Relaxed crystal structures

ZnCrO4 (I41/amd), relaxed in r2SCAN:
{"group": "I4_1/amd", "origin": 2, "cell": {"a": 6.439, "c": 6.46}, "sites": [["Zn", "4a", 0, 0.75, 0.125], ["Cr", "4b", 0, 0.25, 0.375], ["O", "16h", 0, 0.0453, 0.2231]]}

ZnCrO4 (Fd-3m), relaxed in r2SCAN:
{"group": "Fd-3m", "origin": 2, "cell": {"a": 8.266}, "sites": [["Zn", "8a", 0.125, 0.125, 0.125], ["Cr", "8b", 0.375, 0.375, 0.375], ["O", "32e", 0.2604, 0.2604, 0.2604]]}

MgWO4 (I41/amd), relaxed in r2SCAN:
{"group": "I4_1/amd", "origin": 2, "cell": {"a": 6.718, "c": 6.743}, "sites": [["Mg", "4a", 0, 0.75, 0.125], ["W", "4b", 0, 0.25, 0.375], ["O", "16h", 0, 0.0378, 0.2179]]}

MgWO4 (Imma), relaxed in r2SCAN:
{"group": "Imma", "cell": {"a": 6.418, "b": 6.85, "c": 7.057}, "sites": [["Mg", "4e", 0, 0.25, 0.8258], ["W", "4e", 0, 0.25, 0.3893], ["O", "8h", 0, 0.0404, 0.243], ["O", "8i", 0.2193, 0.25, 0.5452]]}
